Relaxed structures from a DFT study of a free-standing (100) film of 12 cation layers cut from antipolar orthorhombic (Pbca) HfO2; indexed on a 10.0 × 5.2 × 5.0 Å cell, bare

They can include metastable forms, forms that only their symmetry keeps from distorting, and reference structures, such as a clean host or a free molecule. Many lattices were held, and may come from another functional. Learned potentials proposed many of the starting structures, and made any amorphous part.

A film (24 Hf and 48 O atoms), relaxed in r2SCAN+rVV10:
72
Lattice="5.0416 0 0 0 5.2154 0 0 0 43.1" pbc="T T F"
O 2.046 3.404 7.003
O 4.566 4.439 7.004
Hf 3.707 2.956 7.985
Hf 1.186 4.886 7.985
O 2.495 1.206 8.797
O 5.016 1.421 8.798
O 0.039 3.905 9.409
O 2.559 3.937 9.409
Hf 3.799 0.239 10.232
Hf 1.278 2.387 10.232
O 0.643 0.662 11.172
O 3.164 1.964 11.172
O 0.665 3.255 11.992
O 3.186 4.586 11.992
Hf 3.811 2.811 12.923
Hf 1.291 5.032 12.923
O 5.032 1.249 13.837
O 2.512 1.377 13.837
O 2.532 3.862 14.307
O 0.012 3.979 14.307
Hf 3.755 0.195 15.22
Hf 1.235 2.43 15.22
O 1.866 0.657 16.157
O 4.387 1.969 16.157
O 1.866 3.265 16.97
O 4.387 4.576 16.97
Hf 3.754 2.801 17.908
Hf 1.233 5.04 17.908
O 2.532 1.252 18.824
O 0.012 1.374 18.824
O 5.029 3.86 19.29
O 2.509 3.981 19.29
Hf 3.808 0.193 20.206
Hf 1.287 2.433 20.206
O 0.655 0.657 21.143
O 3.176 1.969 21.143
O 0.655 3.265 21.957
O 3.176 4.576 21.956
Hf 3.808 2.801 22.894
Hf 1.287 5.041 22.894
O 5.029 1.252 23.81
O 2.508 1.374 23.81
O 2.532 3.86 24.276
O 0.011 3.982 24.276
Hf 3.754 0.194 25.192
Hf 1.233 2.433 25.192
O 1.865 0.657 26.129
O 4.386 1.969 26.13
O 1.866 3.265 26.943
O 4.386 4.577 26.943
Hf 3.755 2.804 27.88
Hf 1.234 5.039 27.88
O 2.532 1.256 28.793
O 0.011 1.372 28.793
O 5.032 3.858 29.263
O 2.511 3.986 29.263
Hf 3.811 0.204 30.176
Hf 1.29 2.425 30.177
O 0.664 0.649 31.108
O 3.185 1.98 31.108
O 0.643 3.271 31.928
O 3.163 4.573 31.928
Hf 3.798 2.849 32.868
Hf 1.277 4.996 32.868
O 0.038 1.299 33.691
O 2.558 1.33 33.691
O 2.494 3.815 34.303
O 5.015 4.03 34.302
Hf 3.706 0.35 35.116
Hf 1.185 2.28 35.115
O 2.045 0.798 36.097
O 4.565 1.833 36.096

A film (24 Hf and 48 O atoms), relaxed in r2SCAN+rVV10:
72
Lattice="5.0416 0 0 0 5.2154 0 0 0 43.5" pbc="T T F"
O 2.046 3.396 7.016
O 4.566 4.429 7.017
Hf 3.706 2.947 7.998
Hf 1.185 4.877 7.999
O 2.494 1.197 8.811
O 5.015 1.412 8.811
O 0.038 3.896 9.423
O 2.559 3.927 9.423
Hf 3.797 0.23 10.246
Hf 1.276 2.379 10.246
O 0.641 0.654 11.187
O 3.162 1.955 11.187
O 0.663 3.247 12.007
O 3.184 4.577 12.007
Hf 3.811 2.801 12.938
Hf 1.29 5.023 12.938
O 5.032 1.24 13.852
O 2.511 1.369 13.852
O 2.532 3.854 14.322
O 0.011 3.97 14.322
Hf 3.755 0.187 15.235
Hf 1.234 2.422 15.235
O 1.867 0.649 16.173
O 4.388 1.96 16.173
O 1.866 3.256 16.986
O 4.386 4.568 16.986
Hf 3.754 2.792 17.923
Hf 1.233 5.032 17.923
O 2.532 1.244 18.84
O 0.011 1.365 18.84
O 5.03 3.851 19.306
O 2.509 3.972 19.306
Hf 3.808 0.184 20.222
Hf 1.287 2.424 20.222
O 0.655 0.649 21.159
O 3.175 1.959 21.16
O 0.655 3.256 21.972
O 3.176 4.567 21.973
Hf 3.808 2.792 22.911
Hf 1.287 5.032 22.909
O 5.031 1.244 23.826
O 2.508 1.365 23.828
O 2.532 3.852 24.294
O 0.012 3.973 24.29
Hf 3.754 0.183 25.209
Hf 1.233 2.424 25.211
O 4.387 1.961 26.143
O 1.868 0.653 26.155
O 1.865 3.259 26.965
O 4.39 4.568 26.953
Hf 3.75 2.793 27.89
Hf 1.236 5.033 27.906
O 2.537 1.243 28.83
O 0.002 1.363 28.811
O 5.025 3.848 29.26
O 2.514 3.966 29.296
Hf 3.82 0.163 30.224
Hf 1.273 2.407 30.181
O 0.661 0.668 31.132
O 3.097 1.941 31.184
O 0.573 3.374 31.866
O 3.184 4.658 32.005
Hf 3.922 2.717 32.82
Hf 1.315 4.964 32.94
O 0.073 1.293 33.621
O 2.397 3.375 33.966
O 4.979 3.802 34.492
O 2.347 0.752 34.591
Hf 1.099 2.211 35.345
Hf 3.532 4.728 35.577
O 4.81 0.958 36.256
O 2.304 3.438 36.484

A film (24 Hf and 48 O atoms), relaxed in r2SCAN+rVV10:
72
Lattice="5.0416 0 0 0 5.2154 0 0 0 43.1" pbc="T T F"
O 0.407 3.436 6.98
O 2.928 4.396 6.98
Hf 3.827 2.944 7.981
Hf 1.306 4.888 7.981
O 0.026 1.289 8.788
O 2.547 1.327 8.788
O 2.45 3.942 9.417
O 4.971 3.89 9.417
Hf 3.777 0.237 10.234
Hf 1.256 2.379 10.234
O 0.619 0.653 11.184
O 3.139 1.963 11.184
O 0.652 3.251 11.997
O 3.173 4.58 11.997
Hf 3.8 2.806 12.932
Hf 1.28 5.026 12.932
O 5.023 1.245 13.847
O 2.502 1.371 13.848
O 2.524 3.857 14.316
O 0.004 3.974 14.316
Hf 3.747 0.19 15.231
Hf 1.226 2.425 15.23
O 1.859 0.652 16.169
O 4.38 1.963 16.169
O 1.859 3.259 16.981
O 4.379 4.571 16.981
Hf 3.747 2.795 17.92
Hf 1.226 5.034 17.92
O 2.526 1.246 18.837
O 0.005 1.368 18.837
O 5.023 3.854 19.302
O 2.502 3.975 19.303
Hf 3.801 0.187 20.22
Hf 1.281 2.427 20.22
O 0.648 0.652 21.158
O 3.168 1.961 21.159
O 0.648 3.26 21.97
O 3.168 4.569 21.97
Hf 3.802 2.794 22.909
Hf 1.281 5.035 22.909
O 5.024 1.246 23.826
O 2.503 1.367 23.826
O 2.527 3.854 24.292
O 0.006 3.975 24.292
Hf 3.749 0.187 25.209
Hf 1.228 2.427 25.209
O 1.862 0.652 26.148
O 4.383 1.962 26.147
O 1.863 3.26 26.959
O 4.384 4.57 26.959
Hf 3.751 2.797 27.898
Hf 1.23 5.032 27.898
O 2.528 1.249 28.812
O 0.007 1.365 28.812
O 5.028 3.851 29.281
O 2.507 3.979 29.281
Hf 3.807 0.196 30.196
Hf 1.286 2.418 30.196
O 0.659 0.642 31.128
O 3.18 1.972 31.128
O 0.637 3.264 31.948
O 3.157 4.565 31.948
Hf 3.793 2.841 32.889
Hf 1.272 4.989 32.889
O 0.033 1.292 33.713
O 2.554 1.323 33.713
O 2.49 3.808 34.324
O 5.01 4.022 34.324
Hf 3.702 0.342 35.137
Hf 1.181 2.272 35.137
O 2.042 0.792 36.12
O 4.562 1.824 36.119
